Relaxed crystal structures

Fe5Co6Al (I4/mmm), relaxed in r2SCAN:
{"group": "I4/mmm", "cell": {"a": 4.009, "c": 17.023}, "sites": [["Al", "2a", 0, 0, 0], ["Fe", "2b", 0, 0, 0.5], ["Fe", "4e", 0, 0, 0.1657], ["Fe", "4e", 0, 0, 0.3326], ["Co", "8g", 0, 0.5, 0.0855], ["Co", "4d", 0, 0.5, 0.25]]}
